Relaxed structures: P4/mbm V3B2(110) on P63/mmc Ru(0001)

3 cells of V3B2(110) on 12 of Ru(0001), with [1-10] along [1-210]; the film is strained by +3.8% and +0.5% in the plane and −0.7% along its normal. The learned potential PET-MAD placed the film on the substrate, for up to three pairs of terminations. DFT then relaxed up to 6 Å on each side of the interface, with the rest of the substrate held and the rest of the film rigid, and the same atoms of each slab alone.

The interface (36 B, 72 Ru and 54 V atoms), relaxed in r2SCAN+rVV10:
162
Lattice="-4.0487 -7.0126 0 8.0975 -4.6751 0 0 0 38.4" pbc="T T F"
Ru 4.05 -10.131 7.468
Ru 0.001 -7.793 7.468
Ru 2.7 -7.793 7.468
Ru 5.399 -7.793 7.468
Ru -1.349 -5.455 7.468
Ru 1.35 -5.455 7.468
Ru 4.05 -5.455 7.468
Ru 6.749 -5.455 7.468
Ru 0.001 -3.118 7.468
Ru 2.7 -3.118 7.468
Ru 5.399 -3.118 7.468
Ru 1.35 -0.78 7.468
Ru 1.35 -8.571 9.52
Ru 4.049 -8.571 9.52
Ru -2.699 -6.233 9.52
Ru 0 -6.233 9.52
Ru 2.699 -6.233 9.52
Ru 5.399 -6.233 9.52
Ru -1.349 -3.896 9.52
Ru 1.35 -3.896 9.52
Ru 4.049 -3.896 9.52
Ru 6.748 -3.896 9.52
Ru 0 -1.558 9.52
Ru 2.699 -1.558 9.52
Ru 4.048 -10.13 11.671
Ru -0.001 -7.793 11.671
Ru 2.699 -7.793 11.671
Ru 5.398 -7.793 11.671
Ru -1.35 -5.455 11.671
Ru 1.349 -5.455 11.671
Ru 4.048 -5.455 11.671
Ru 6.747 -5.455 11.671
Ru -0.001 -3.118 11.671
Ru 2.699 -3.118 11.671
Ru 5.398 -3.118 11.671
Ru 1.349 -0.78 11.671
Ru 2.703 -10.889 13.816
Ru -1.353 -8.563 13.809
Ru 1.339 -8.551 13.815
Ru 4.028 -8.56 13.833
Ru -2.704 -6.222 13.816
Ru -0.012 -6.227 13.833
Ru 2.676 -6.236 13.815
Ru 5.383 -6.249 13.816
Ru -1.363 -3.899 13.816
Ru 1.34 -3.898 13.809
Ru 4.053 -3.9 13.802
Ru -0.017 -1.55 13.813
Ru 1.37 -10.073 15.905
Ru 4.096 -10.104 15.929
Ru -2.708 -7.771 15.919
Ru 0 -7.767 15.931
Ru 5.398 -7.847 15.93
Ru -1.341 -5.46 15.946
Ru 1.327 -5.468 15.93
Ru 4.01 -5.502 15.905
Ru 6.701 -5.428 15.881
Ru -0.023 -3.122 15.92
Ru 2.72 -3.129 15.88
Ru 2.709 -7.799 16.005
Ru 4.181 -3.974 17.941
Ru -0.134 -1.483 17.944
Ru 2.757 -10.758 18.006
Ru 5.296 -6.358 18.006
Ru 1.373 -3.869 17.976
Ru 2.687 -1.592 17.976
Ru 1.289 -8.5 18.137
Ru -2.616 -6.297 18.141
Ru 2.607 -6.218 18.136
Ru -1.254 -3.938 18.141
Ru -0.026 -6.218 18.347
Ru 4.033 -8.561 18.654
V 6.109 -5.084 19.925
V 3.287 -3.452 19.951
V 0.746 -1.986 19.968
V 4.336 -11.082 20.23
V 1.729 -9.586 20.216
V -0.988 -7.956 20.232
V 6.369 -7.562 20.23
V 3.769 -6.051 20.216
V 1 -4.513 20.232
V 1.364 -7.019 20.811
V -1.362 -5.446 20.812
V 4.051 -8.571 20.978
B 4.713 -4.278 21.449
B 2.023 -2.724 21.507
B -0.652 -1.18 21.47
B -0.44 -7.005 22.238
B 0.45 -5.464 22.238
V 2.746 -10.829 22.323
V 0.064 -9.27 22.325
B 2.235 -8.563 22.258
V -2.652 -7.698 22.33
B 3.137 -7.002 22.257
V 5.354 -6.311 22.323
B -3.13 -5.465 22.262
V 2.663 -4.767 22.324
B -2.229 -3.904 22.262
V -0.056 -3.201 22.33
B 4.724 -4.284 23.211
B 2.029 -2.728 23.231
B -0.668 -1.171 23.22
V 4.051 -8.571 23.715
V 1.35 -7.011 23.691
V -1.342 -5.457 23.695
V 1.694 -9.536 24.287
V -1 -7.976 24.282
V -3.701 -6.419 24.291
V 3.708 -6.046 24.287
V 1.011 -4.493 24.282
V -1.688 -2.932 24.29
V 6.076 -5.064 24.875
V 3.378 -3.506 24.877
V 0.679 -1.948 24.877
B 2.703 -7.792 25.4
B 0.004 -6.233 25.4
B -2.695 -4.675 25.4
V 3.334 -9.816 26.283
V 0.635 -8.257 26.283
V 4.771 -7.327 26.282
V -2.064 -6.699 26.283
V 2.072 -5.768 26.282
B 4.275 -5.069 26.275
V -0.627 -4.21 26.282
B 1.576 -3.511 26.275
B 5.18 -3.503 26.276
B -1.123 -1.952 26.275
B 2.48 -1.944 26.276
B -0.219 -0.386 26.276
B 2.704 -7.792 27.181
B 0.005 -6.233 27.181
B -2.694 -4.675 27.181
V 6.077 -5.066 27.683
V 3.378 -3.508 27.683
V 0.679 -1.949 27.683
V 1.686 -9.558 28.278
V -1.013 -7.999 28.278
V -3.712 -6.441 28.278
V 3.722 -6.029 28.28
V 1.023 -4.471 28.28
V -1.676 -2.912 28.28
V 4.055 -8.573 28.928
V 1.356 -7.014 28.928
V -1.343 -5.456 28.928
B 4.729 -4.286 29.294
B 2.03 -2.728 29.294
B -0.669 -1.169 29.294
B 2.263 -8.556 30.144
B -0.436 -6.998 30.144
B 3.147 -7.029 30.149
B 0.448 -5.471 30.149
B -3.135 -5.439 30.144
B -2.252 -3.913 30.149
V 2.726 -10.871 30.299
V 0.027 -9.312 30.299
V -2.672 -7.754 30.299
V 5.381 -6.273 30.297
V 2.682 -4.715 30.297
V -0.017 -3.156 30.297
B 4.73 -4.287 30.968
B 2.031 -2.729 30.968
B -0.668 -1.171 30.968

The strained slab of P4/mbm V3B2(110) alone (36 B and 54 V atoms), relaxed in r2SCAN+rVV10:
90
Lattice="-4.0487 -7.0126 0 8.0975 -4.6751 0 0 0 25.6" pbc="T T F"
V 6.082 -5.066 7.266
V 3.383 -3.507 7.266
V 0.684 -1.949 7.266
V 1.664 -9.602 7.608
V -1.035 -8.044 7.608
V -3.734 -6.485 7.608
V 3.753 -5.984 7.608
V 1.054 -4.426 7.608
V -1.645 -2.867 7.608
V 4.058 -8.572 8.306
V 1.359 -7.014 8.306
V -1.34 -5.456 8.306
B 4.733 -4.287 8.797
B 2.034 -2.728 8.797
B -0.665 -1.17 8.797
B 2.253 -8.581 9.613
B -0.446 -7.023 9.613
B 3.163 -7.005 9.613
B -3.145 -5.464 9.613
B 0.464 -5.447 9.613
B -2.235 -3.888 9.613
V 2.757 -10.826 9.666
V 0.057 -9.268 9.666
V -2.642 -7.71 9.666
V 5.359 -6.318 9.666
V 2.66 -4.76 9.666
V -0.039 -3.201 9.666
B 4.733 -4.287 10.569
B 2.034 -2.728 10.569
B -0.665 -1.17 10.569
V 4.058 -8.572 11.068
V 1.359 -7.014 11.068
V -1.34 -5.456 11.068
V 1.703 -9.535 11.646
V -0.996 -7.977 11.646
V -3.696 -6.418 11.646
V 3.714 -6.051 11.645
V 1.015 -4.493 11.645
V -1.684 -2.934 11.645
V 6.082 -5.066 12.226
V 3.383 -3.507 12.226
V 0.684 -1.949 12.226
B 2.708 -7.793 12.759
B 0.009 -6.234 12.759
B -2.69 -4.676 12.759
V 3.339 -9.817 13.642
V 0.64 -8.258 13.642
V 4.776 -7.328 13.641
V -2.059 -6.7 13.642
V 2.077 -5.769 13.641
B 4.28 -5.07 13.634
V -0.622 -4.211 13.641
B 1.581 -3.512 13.634
B 5.185 -3.504 13.635
B -1.118 -1.954 13.634
B 2.486 -1.945 13.635
B -0.213 -0.387 13.635
B 2.71 -7.793 14.54
B 0.01 -6.234 14.54
B -2.689 -4.676 14.54
V 6.083 -5.067 15.042
V 3.383 -3.509 15.042
V 0.684 -1.95 15.042
V 1.691 -9.559 15.637
V -1.008 -8 15.637
V -3.707 -6.442 15.637
V 3.728 -6.03 15.639
V 1.029 -4.472 15.639
V -1.671 -2.913 15.639
V 4.06 -8.574 16.287
V 1.361 -7.016 16.287
V -1.338 -5.457 16.287
B 4.734 -4.287 16.653
B 2.035 -2.729 16.653
B -0.664 -1.17 16.653
B 2.269 -8.557 17.503
B -0.43 -6.999 17.503
B 3.152 -7.03 17.508
B 0.453 -5.472 17.508
B -3.13 -5.441 17.503
B -2.246 -3.914 17.508
V 2.731 -10.872 17.658
V 0.032 -9.313 17.658
V -2.667 -7.755 17.658
V 5.386 -6.274 17.656
V 2.687 -4.716 17.656
V -0.012 -3.157 17.656
B 4.736 -4.288 18.327
B 2.036 -2.73 18.327
B -0.663 -1.172 18.327

The interface (36 B, 72 Ru and 54 V atoms), relaxed in r2SCAN+rVV10:
162
Lattice="-4.0487 -7.0126 0 8.0975 -4.6751 0 0 0 38.4" pbc="T T F"
Ru 4.05 -10.131 7.684
Ru 0.001 -7.793 7.684
Ru 2.7 -7.793 7.684
Ru 5.399 -7.793 7.684
Ru -1.349 -5.455 7.684
Ru 1.35 -5.455 7.684
Ru 4.05 -5.455 7.684
Ru 6.749 -5.455 7.684
Ru 0.001 -3.118 7.684
Ru 2.7 -3.118 7.684
Ru 5.399 -3.118 7.684
Ru 1.35 -0.78 7.684
Ru 1.35 -8.571 9.736
Ru 4.049 -8.571 9.736
Ru -2.699 -6.233 9.736
Ru 0 -6.233 9.736
Ru 2.699 -6.233 9.736
Ru 5.399 -6.233 9.736
Ru -1.349 -3.896 9.736
Ru 1.35 -3.896 9.736
Ru 4.049 -3.896 9.736
Ru 6.748 -3.896 9.736
Ru 0 -1.558 9.736
Ru 2.699 -1.558 9.736
Ru 4.048 -10.13 11.888
Ru -0.001 -7.793 11.888
Ru 2.699 -7.793 11.888
Ru 5.398 -7.793 11.888
Ru -1.35 -5.455 11.888
Ru 1.349 -5.455 11.888
Ru 4.048 -5.455 11.888
Ru 6.747 -5.455 11.888
Ru -0.001 -3.118 11.888
Ru 2.699 -3.118 11.888
Ru 5.398 -3.118 11.888
Ru 1.349 -0.78 11.888
Ru 1.328 -8.596 14.027
Ru 4.042 -8.572 14.022
Ru -2.705 -6.234 14.027
Ru 0.005 -6.207 14.01
Ru 2.696 -6.225 14.031
Ru 5.383 -6.217 14.049
Ru -1.36 -3.863 14.014
Ru 1.342 -3.877 14.027
Ru 4.027 -3.896 14.044
Ru 6.737 -3.911 14.017
Ru -0.02 -1.561 14.048
Ru 2.671 -1.565 14.035
Ru 4.029 -10.155 16.114
Ru -0.051 -7.768 16.078
Ru 2.658 -7.792 16.094
Ru -1.35 -5.39 16.081
Ru 1.403 -5.421 16.119
Ru 1.312 -0.8 16.139
Ru 5.373 -7.738 16.154
Ru 4.039 -5.462 16.175
Ru 6.741 -5.526 16.177
Ru 5.402 -3.229 16.178
Ru 0.035 -3.093 16.229
Ru 2.696 -3.106 16.189
Ru 1.199 -8.655 18.084
Ru 3.992 -8.535 18.147
Ru 0.005 -6.177 18.08
Ru -2.624 -6.197 18.159
Ru -1.416 -8.527 18.327
Ru 2.652 -6.297 18.332
Ru 6.859 -3.985 18.297
Ru -1.421 -3.778 18.251
Ru 1.372 -3.929 18.413
Ru 4.027 -3.862 18.419
Ru 5.301 -6.188 18.717
Ru -0.02 -1.665 18.718
B 4.462 -9.866 19.661
B 2.107 -8.01 19.694
B -0.972 -6.799 19.708
B 3.575 -5.445 20.188
B 1.592 -2.381 20.206
B 6.28 -7.134 20.301
B 6.957 -5.424 20.27
V 1.202 -6.137 20.435
V -1.475 -4.771 20.441
B 0.713 -3.929 20.438
V 2.433 -10.106 20.456
V -0.113 -8.689 20.451
V 4.014 -7.733 20.535
V -2.915 -7.129 20.532
B 4.364 -3.887 20.514
B 4.549 -9.78 21.367
B 1.907 -8.129 21.383
B -0.825 -6.705 21.388
V 2.549 -3.921 21.743
V 5.261 -5.491 21.762
V -0.134 -2.346 21.76
V 5.628 -8.029 22.369
V 2.907 -6.407 22.372
V 0.173 -4.892 22.385
V 7.572 -4.504 22.379
V 4.928 -2.924 22.416
V 2.216 -1.427 22.371
V 3.236 -8.964 23.002
V 0.536 -7.417 22.998
V -2.183 -5.885 22.992
B 6.604 -6.261 23.474
B 3.91 -4.688 23.474
B 1.202 -3.144 23.472
B 4.125 -10.546 24.381
B 1.435 -8.972 24.394
B 5.033 -8.979 24.38
B -1.275 -7.433 24.38
B 2.34 -7.407 24.383
V 4.542 -6.713 24.376
B -0.37 -5.867 24.385
V 1.841 -5.152 24.375
V 5.971 -4.23 24.377
V -0.861 -3.604 24.376
V 3.272 -2.676 24.378
V 0.57 -1.122 24.376
B 6.605 -6.253 25.275
B 3.905 -4.695 25.275
B 1.206 -3.137 25.275
V 3.229 -8.981 25.784
V 0.53 -7.423 25.784
V -2.169 -5.865 25.784
V 5.598 -8 26.366
V 2.898 -6.441 26.366
V 0.199 -4.883 26.366
V 7.614 -4.509 26.367
V 4.915 -2.951 26.367
V 2.215 -1.392 26.367
V 5.257 -5.474 26.947
V 2.558 -3.916 26.947
V -0.142 -2.357 26.947
B 4.581 -9.76 27.453
B 1.882 -8.202 27.453
B -0.817 -6.643 27.453
V 2.509 -10.234 28.361
V -0.191 -8.676 28.361
V 3.954 -7.728 28.356
V -2.89 -7.117 28.361
B 6.15 -7.04 28.402
V 1.255 -6.169 28.356
B 3.451 -5.482 28.402
B 7.059 -5.467 28.402
V -1.444 -4.611 28.356
B 0.752 -3.923 28.402
B 4.36 -3.909 28.402
B 1.661 -2.35 28.402
B 4.583 -9.757 29.225
B 1.884 -8.199 29.225
B -0.815 -6.64 29.225
V 5.255 -5.476 29.709
V 2.556 -3.917 29.709
V -0.143 -2.359 29.709
V 5.58 -8.029 30.415
V 2.881 -6.471 30.415
V 0.182 -4.913 30.415
V 7.635 -4.475 30.414
V 4.936 -2.917 30.414
V 2.237 -1.358 30.414
V 3.236 -8.977 30.75
V 0.537 -7.418 30.75
V -2.163 -5.86 30.75

The strained slab of P4/mbm V3B2(110) alone (36 B and 54 V atoms), relaxed in r2SCAN+rVV10:
90
Lattice="-4.0487 -7.0126 0 8.0975 -4.6751 0 0 0 25.6" pbc="T T F"
B 4.576 -9.749 7.26
B 1.877 -8.191 7.26
B -0.822 -6.633 7.26
V 2.529 -10.177 7.969
V -0.17 -8.619 7.969
V 3.924 -7.762 7.969
V -2.869 -7.061 7.969
V 1.225 -6.204 7.969
V -1.475 -4.646 7.969
B 6.167 -6.994 8.094
B 7.034 -5.492 8.094
B 3.468 -5.436 8.094
B 0.769 -3.877 8.094
B 4.335 -3.934 8.094
B 1.636 -2.375 8.094
B 4.576 -9.749 8.951
B 1.877 -8.191 8.951
B -0.822 -6.633 8.951
V 5.251 -5.464 9.326
V 2.552 -3.905 9.326
V -0.147 -2.347 9.326
V 5.58 -8.011 9.953
V 2.88 -6.453 9.954
V 0.181 -4.895 9.953
V 7.622 -4.474 9.953
V 4.922 -2.916 9.953
V 2.223 -1.358 9.953
V 3.227 -8.97 10.557
V 0.527 -7.412 10.557
V -2.172 -5.853 10.557
B 6.601 -6.243 11.072
B 3.902 -4.684 11.072
B 1.203 -3.126 11.072
B 4.124 -10.533 11.959
B 1.424 -8.974 11.959
B 5.028 -8.966 11.959
B -1.275 -7.416 11.959
B 2.329 -7.407 11.959
V 4.535 -6.704 11.952
B -0.37 -5.849 11.959
V 1.836 -5.145 11.952
V 5.967 -4.224 11.952
V -0.863 -3.587 11.952
V 3.268 -2.665 11.952
V 0.569 -1.107 11.952
B 6.601 -6.242 12.854
B 3.902 -4.684 12.854
B 1.203 -3.126 12.854
V 3.225 -8.97 13.362
V 0.526 -7.412 13.362
V -2.173 -5.854 13.362
V 5.594 -7.989 13.944
V 2.895 -6.43 13.944
V 0.195 -4.872 13.944
V 7.61 -4.498 13.946
V 4.911 -2.939 13.946
V 2.212 -1.381 13.946
V 5.253 -5.463 14.526
V 2.554 -3.905 14.526
V -0.145 -2.346 14.526
B 4.577 -9.749 15.031
B 1.878 -8.191 15.031
B -0.821 -6.632 15.031
V 2.505 -10.223 15.94
V -0.194 -8.665 15.94
V 3.95 -7.717 15.935
V -2.894 -7.106 15.94
V 1.251 -6.158 15.935
V -1.448 -4.6 15.935
B 6.146 -7.029 15.981
B 3.447 -5.47 15.981
B 7.055 -5.456 15.981
B 0.748 -3.912 15.981
B 4.356 -3.898 15.981
B 1.657 -2.339 15.981
B 4.58 -9.746 16.804
B 1.881 -8.188 16.804
B -0.819 -6.629 16.804
V 5.252 -5.465 17.288
V 2.553 -3.906 17.288
V -0.147 -2.348 17.288
V 5.577 -8.018 17.994
V 2.877 -6.46 17.994
V 0.178 -4.902 17.994
V 7.631 -4.464 17.993
V 4.932 -2.906 17.993
V 2.233 -1.347 17.993
V 3.232 -8.966 18.329
V 0.533 -7.407 18.329
V -2.166 -5.849 18.329

The interface (36 B, 72 Ru and 54 V atoms), relaxed in r2SCAN+rVV10:
162
Lattice="-4.0487 -7.0126 0 8.0975 -4.6751 0 0 0 38.4" pbc="T T F"
Ru 4.05 -10.131 7.274
Ru 0.001 -7.793 7.274
Ru 2.7 -7.793 7.274
Ru 5.399 -7.793 7.274
Ru -1.349 -5.455 7.274
Ru 1.35 -5.455 7.274
Ru 4.05 -5.455 7.274
Ru 6.749 -5.455 7.274
Ru 0.001 -3.118 7.274
Ru 2.7 -3.118 7.274
Ru 5.399 -3.118 7.274
Ru 1.35 -0.78 7.274
Ru 1.35 -8.571 9.327
Ru 4.049 -8.571 9.327
Ru -2.699 -6.233 9.327
Ru 0 -6.233 9.327
Ru 2.699 -6.233 9.327
Ru 5.399 -6.233 9.327
Ru -1.349 -3.896 9.327
Ru 1.35 -3.896 9.327
Ru 4.049 -3.896 9.327
Ru 6.748 -3.896 9.327
Ru 0 -1.558 9.327
Ru 2.699 -1.558 9.327
Ru 4.048 -10.13 11.478
Ru -0.001 -7.793 11.478
Ru 2.699 -7.793 11.478
Ru 5.398 -7.793 11.478
Ru -1.35 -5.455 11.478
Ru 1.349 -5.455 11.478
Ru 4.048 -5.455 11.478
Ru 6.747 -5.455 11.478
Ru -0.001 -3.118 11.478
Ru 2.699 -3.118 11.478
Ru 5.398 -3.118 11.478
Ru 1.349 -0.78 11.478
Ru 2.682 -10.894 13.638
Ru 1.343 -8.587 13.62
Ru 4.056 -8.563 13.629
Ru -2.713 -6.236 13.621
Ru -0.022 -6.238 13.624
Ru 2.688 -6.229 13.612
Ru 5.395 -6.221 13.626
Ru -1.35 -3.889 13.617
Ru 1.346 -3.875 13.603
Ru 4.052 -3.892 13.594
Ru 2.685 -1.551 13.618
Ru 0.002 -1.53 13.62
Ru 4.039 -10.113 15.74
Ru 0.001 -7.876 15.707
Ru 2.667 -7.808 15.704
Ru 5.462 -7.756 15.748
Ru -1.415 -5.485 15.743
Ru 1.298 -5.391 15.661
Ru 4.03 -5.419 15.703
Ru 2.718 -3.11 15.686
Ru 0.08 -3.025 15.692
Ru 6.808 -5.414 15.75
Ru 5.345 -3.155 15.776
Ru 1.364 -0.819 15.803
Ru 2.499 -6.157 17.683
Ru 4.021 -8.509 17.787
Ru -0.125 -6.428 17.77
Ru 5.422 -6.073 17.833
Ru -0.934 -3.97 17.755
Ru 2.719 -10.849 17.886
Ru 1.397 -8.602 17.922
Ru 1.621 -3.026 17.933
Ru -2.768 -6.132 17.962
Ru -0.142 -1.337 18.649
Ru 4.002 -3.921 18.732
Ru -1.19 -8.293 19.259
V 1.075 -4.907 19.277
V 6.028 -7.792 19.409
V 3.71 -6.381 19.527
V 1.244 -7.362 20.028
V -1.446 -5.753 19.996
V 3.861 -9.006 20.109
B 1.969 -3.058 20.324
B -0.842 -1.522 20.54
B 4.64 -4.631 20.56
B -0.559 -7.319 21.308
B 0.361 -5.756 21.313
V 6.697 -4.133 21.343
V -0.136 -3.509 21.302
V 3.999 -2.571 21.267
V 1.285 -1.002 21.251
B 2.125 -8.875 21.425
B 3.015 -7.366 21.39
B -3.216 -5.77 21.4
V 2.569 -5.061 21.378
B -2.363 -4.236 21.354
V 5.219 -6.644 21.451
B 1.935 -3.003 22.147
B -0.762 -1.466 22.244
B 4.637 -4.565 22.266
V 3.945 -8.899 22.805
V 1.239 -7.326 22.784
V -1.443 -5.763 22.768
V 1.592 -9.857 23.339
V -1.117 -8.3 23.299
V -3.814 -6.74 23.323
V 0.915 -4.771 23.308
V -1.766 -3.241 23.338
V 3.603 -6.34 23.357
V 5.978 -5.368 23.923
V 3.272 -3.799 23.911
V 0.586 -2.254 23.897
B -0.104 -6.547 24.441
B -2.793 -4.994 24.449
B 2.593 -8.105 24.452
V 3.235 -10.119 25.329
V 0.536 -8.56 25.329
V 4.673 -7.627 25.328
V -2.163 -7.002 25.329
V 1.974 -6.068 25.328
B 4.179 -5.367 25.327
V -0.725 -4.51 25.328
B 1.48 -3.808 25.327
B 5.079 -3.806 25.328
B -1.219 -2.25 25.327
B 2.38 -2.248 25.328
B -0.319 -0.69 25.328
B 2.596 -8.108 26.218
B -0.103 -6.55 26.218
B -2.802 -4.991 26.218
V 5.981 -5.362 26.727
V 3.282 -3.804 26.727
V 0.583 -2.245 26.727
V 3.609 -6.355 27.283
V 0.91 -4.796 27.283
V -1.789 -3.238 27.283
V 1.591 -9.851 27.367
V -1.108 -8.292 27.367
V -3.807 -6.734 27.367
V 3.949 -8.883 27.891
V 1.25 -7.324 27.891
V -1.449 -5.766 27.891
B 4.634 -4.577 28.38
B 1.935 -3.019 28.38
B -0.764 -1.461 28.38
B 3.059 -7.308 29.291
V 5.244 -6.641 29.268
B 0.36 -5.75 29.291
V 2.545 -5.083 29.268
B -2.339 -4.192 29.291
V -0.154 -3.524 29.268
B 2.161 -8.866 29.36
B -0.538 -7.308 29.36
B -3.238 -5.75 29.36
V 6.653 -4.199 29.369
V 3.953 -2.64 29.369
V 1.254 -1.082 29.369
B 4.587 -4.661 30.085
B 1.887 -3.103 30.085
B -0.812 -1.545 30.085
V 4.031 -8.746 30.584
V 1.332 -7.187 30.584
V -1.368 -5.629 30.584
V 3.653 -6.284 31.181
V 0.954 -4.726 31.181
V -1.745 -3.168 31.181

The strained slab of P4/mbm V3B2(110) alone (36 B and 54 V atoms), relaxed in r2SCAN+rVV10:
90
Lattice="-4.0487 -7.0126 0 8.0975 -4.6751 0 0 0 25.6" pbc="T T F"
V 3.62 -6.429 6.889
V 0.921 -4.87 6.889
V -1.779 -3.311 6.889
V 4.076 -8.755 7.483
V 1.377 -7.196 7.483
V -1.323 -5.638 7.483
B 4.623 -4.691 8.088
B 1.923 -3.132 8.087
B -0.776 -1.574 8.087
B 2.201 -8.885 8.753
B -0.498 -7.327 8.753
B 3.097 -7.333 8.83
V 5.295 -6.643 8.841
B -3.197 -5.768 8.753
B 0.398 -5.775 8.83
V 2.596 -5.084 8.841
B -2.301 -4.216 8.83
V 6.696 -4.217 8.786
V -0.103 -3.526 8.841
V 3.997 -2.658 8.786
V 1.298 -1.1 8.785
B 4.672 -4.605 9.782
B 1.973 -3.047 9.782
B -0.726 -1.488 9.782
V 3.994 -8.897 10.231
V 1.294 -7.339 10.231
V -1.405 -5.78 10.231
V 1.638 -9.86 10.76
V -1.061 -8.302 10.76
V -3.76 -6.743 10.76
V 3.656 -6.365 10.825
V 0.957 -4.806 10.825
V -1.742 -3.248 10.825
V 6.027 -5.374 11.404
V 3.328 -3.816 11.404
V 0.629 -2.258 11.404
B 2.642 -8.122 11.913
B -0.058 -6.564 11.913
B -2.757 -5.005 11.913
V 3.283 -10.128 12.803
V 0.584 -8.569 12.803
V 4.721 -7.636 12.802
V -2.115 -7.011 12.803
V 2.022 -6.077 12.802
B 4.228 -5.376 12.801
V -0.677 -4.519 12.802
B 1.528 -3.817 12.801
B 5.127 -3.815 12.802
B -1.171 -2.259 12.801
B 2.428 -2.257 12.802
B -0.271 -0.698 12.802
B 2.645 -8.117 13.692
B -0.054 -6.559 13.692
B -2.753 -5 13.692
V 6.029 -5.371 14.201
V 3.33 -3.813 14.201
V 0.631 -2.254 14.201
V 1.64 -9.86 14.841
V -1.059 -8.301 14.841
V -3.758 -6.743 14.841
V 3.658 -6.364 14.757
V 0.959 -4.806 14.757
V -1.741 -3.247 14.757
V 3.998 -8.892 15.365
V 1.299 -7.333 15.365
V -1.401 -5.775 15.365
B 4.683 -4.586 15.854
B 1.983 -3.028 15.854
B -0.716 -1.47 15.854
V 5.293 -6.65 16.742
V 2.593 -5.092 16.742
V -0.106 -3.533 16.742
B 2.209 -8.875 16.834
B -0.49 -7.317 16.834
B 3.108 -7.317 16.765
B -3.189 -5.759 16.834
B 0.409 -5.759 16.765
B -2.29 -4.201 16.765
V 6.701 -4.208 16.843
V 4.002 -2.649 16.843
V 1.303 -1.091 16.843
B 4.635 -4.67 17.559
B 1.936 -3.112 17.559
B -0.763 -1.554 17.559
V 4.079 -8.755 18.058
V 1.38 -7.196 18.058
V -1.319 -5.638 18.058
V 3.702 -6.293 18.655
V 1.003 -4.735 18.655
V -1.696 -3.177 18.655
